Relaxed point defects in CaPd2Zn9 (I41/amd)

Each is one defect in a periodic cell, named by the atoms that it adds and removes. Nearby atoms may have rearranged, and its site needn't be the most stable one. Unless it was free, the lattice is the bulk crystal's, which may come from another functional.

One Zn vacancy (Ca6Pd12Zn53), relaxed in r2SCAN:
71
Lattice="0 10.4794 0 5.2397 -5.2397 10.3598 20.9588 0 20.7195" pbc="T T T"
Zn 2.195 6.617 2.941
Zn 2.143 9.189 2.946
Zn 2.151 3.924 3.925
Zn 2.201 1.378 3.978
Zn 3.965 -0.438 4.683
Zn 3.949 5.685 4.667
Zn 5.232 7.832 6.023
Pd 5.243 -0.074 6.905
Pd 5.232 5.216 6.879
Zn 7.418 6.58 7.39
Zn 7.45 9.124 7.395
Zn 5.249 2.594 7.751
Pd 7.858 2.641 8.653
Zn 6.52 0.436 9.109
Zn 6.499 4.815 9.117
Ca 5.243 -2.616 9.503
Zn 8.272 -1.375 9.89
Zn 8.249 6.547 9.905
Pd 10.453 -0.001 10.355
Pd 10.466 5.263 10.385
Zn 8.284 1.36 10.845
Zn 8.224 3.965 10.866
Zn 10.472 7.869 11.235
Zn 6.495 -0.431 11.598
Pd 7.775 -2.664 12.088
Zn 9.177 -0.476 12.555
Zn 11.746 -0.466 12.555
Zn 9.159 5.689 12.578
Zn 11.754 5.689 12.584
Ca 10.477 2.635 12.932
Zn 13.527 6.621 14.333
Zn 13.545 9.172 14.283
Ca 10.481 -2.606 14.686
Zn 11.745 0.448 15.031
Zn 11.759 4.814 15.036
Pd 13.104 2.634 15.526
Zn 14.431 0.445 16.034
Zn 14.451 4.821 16.012
Ca 15.716 7.868 16.413
Zn 12.649 -3.906 16.801
Zn 12.666 -1.355 16.76
Ca 15.72 2.632 18.121
Zn 14.457 -0.432 18.501
Zn 17.003 -0.446 18.533
Zn 14.44 5.68 18.505
Zn 17.002 5.687 18.52
Pd 18.385 7.87 18.994
Zn 19.692 5.66 19.478
Zn 19.709 10.06 19.493
Zn 15.73 -2.615 19.849
Zn 17.915 1.347 20.234
Zn 17.896 3.896 20.253
Zn 17.902 -1.337 21.211
Zn 17.886 6.578 21.184
Ca 20.952 7.855 21.566
Zn 19.819 0.423 21.927
Zn 19.673 4.827 21.967
Pd 18.4 2.59 22.444
Zn 20.961 2.666 23.326
Zn 18.734 -3.864 23.658
Zn 18.828 -1.3 23.679
Pd 20.988 0.109 24.152
Pd 20.95 5.343 24.177
Zn 20.958 -2.539 24.999
Pd 23.552 -2.613 25.896
Zn 22.236 -0.417 26.398
Zn 22.218 5.674 26.405
Zn 24.004 3.885 27.121
Zn 24.036 1.328 27.159
Zn 24.012 -3.913 28.103
Zn 23.996 -1.366 28.132
